Relaxed structures from a DFT study of rutile TiO2; (110) film strained 25% of the way to the lattice of RuO2

They can include metastable forms, forms that only their symmetry keeps from distorting, and reference structures, such as a clean host or a free molecule. Many lattices were held, and may come from another functional. Learned potentials proposed many of the starting structures, and made any amorphous part.

A crystal, started in the rutile structure (TiO2), loosely relaxed in PBEsol while clamped as a (110) film:
{"group": "C2", "cell": {"a": 9.139, "b": 11.911, "c": 6.451, "beta": 134.9}, "sites": [["O", "4c", 0.0541, 0.9989, 0.3042], ["O", "4c", 0.0546, 0.2486, 0.3047], ["O", "4c", 0.0547, 0.7484, 0.3046], ["O", "4c", 0.0556, 0.4984, 0.3054], ["O", "4c", 0.2496, 0.6235, 0.1952], ["O", "4c", 0.2497, 0.6236, 0.8046], ["O", "4c", 0.2498, 0.8734, 0.8048], ["O", "4c", 0.2499, 0.8737, 0.1956], ["Ti", "4c", 0.2386, 0.4997, 0.9896], ["Ti", "4c", 0.2389, 0.8749, 0.4925], ["Ti", "4c", 0.2446, 0.1252, 0.4899], ["Ti", "4c", 0.2464, 0.2497, 0.9903]]}

A crystal, started in the rutile structure (TiO2), relaxed in r2SCAN+rVV10 while clamped as a (110) film:
{"group": "Cmmm", "cell": {"a": 6.441, "b": 6.454, "c": 2.989}, "sites": [["O", "4h", 0.1955, 0.5, 0.5], ["O", "4i", 0, 0.1955, 0], ["Ti", "2b", 0, 0.5, 0], ["Ti", "2d", 0, 0, 0.5]]}

A crystal, started in the rutile structure (TiO2), relaxed in LDA while clamped as a (110) film:
{"group": "Cmmm", "cell": {"a": 6.394, "b": 6.408, "c": 2.959}, "sites": [["O", "4h", 0.1957, 0.5, 0.5], ["O", "4i", 0, 0.1958, 0], ["Ti", "2b", 0, 0.5, 0], ["Ti", "2d", 0, 0, 0.5]]}
